Relaxed point defects in Pa2O4F (R-3m)

Each is one defect in a periodic cell, named by the atoms that it adds and removes. Nearby atoms may have rearranged, and its site needn't be the most stable one. Unless it was free, the lattice is the bulk crystal's, which may come from another functional.

One O vacancy (F8O31Pa16, net moment 0.2 μB), relaxed in r2SCAN:
55
Lattice="1.9218 -5.4285 7.7515 5.7653 -1.1551 -7.8005 7.687 6.5837 0.0491" pbc="T T T"
O 9.575 1.115 -6.062
O 11.532 4.348 -6.012
Pa 5.75 -1.14 -5.489
Pa 7.668 2.201 -5.505
Pa 11.533 2.169 -5.494
O 7.674 -0.017 -4.639
O 9.611 3.274 -4.62
O 13.455 3.265 -4.6
O 7.648 2.206 -3.175
O 5.78 -1.11 -3.12
O 9.597 -1.096 -3.125
O 11.508 2.097 -3.147
O 9.592 5.478 -3.084
Pa 5.785 -3.314 -2.312
Pa 3.848 -0.041 -2.257
Pa 7.672 -0.027 -2.279
Pa 11.53 -0.032 -2.291
Pa 9.585 3.256 -2.287
O 3.828 -2.253 -1.815
O 7.709 -2.22 -1.78
O 5.795 1.093 -1.736
O 9.523 1.082 -1.689
O 13.507 1.13 -1.706
O 7.695 4.361 -1.707
F 9.575 -3.255 -0.047
F 5.763 -2.958 0.036
F 11.555 0.009 -0.012
F 5.76 3.296 0.01
F 9.661 3.328 0.015
F 4.107 -0.156 0.087
F 7.435 -0.152 0.081
F 7.668 6.542 0.059
O 7.68 -4.407 1.694
O 1.895 -1.048 1.732
O 9.644 -1.044 1.716
O 11.544 2.18 1.748
O 7.724 2.276 1.736
Pa 5.77 -3.365 2.274
Pa 11.55 0.02 2.308
Pa 3.748 0.11 2.317
Pa 7.788 0.112 2.306
Pa 9.634 3.354 2.302
O 3.994 -2.073 3.013
O 7.545 -2.071 3.014
O 5.77 0.982 3.021
O 5.768 -5.491 3.126
O 9.624 1.14 3.151
O 2.001 -3.241 4.592
O 5.76 -3.289 4.657
O 7.712 0.07 4.687
Pa 3.864 -2.164 5.465
Pa 7.684 -2.156 5.465
Pa 9.63 1.133 5.526
O 5.764 -1.071 6.026
O 3.854 -4.367 6.088
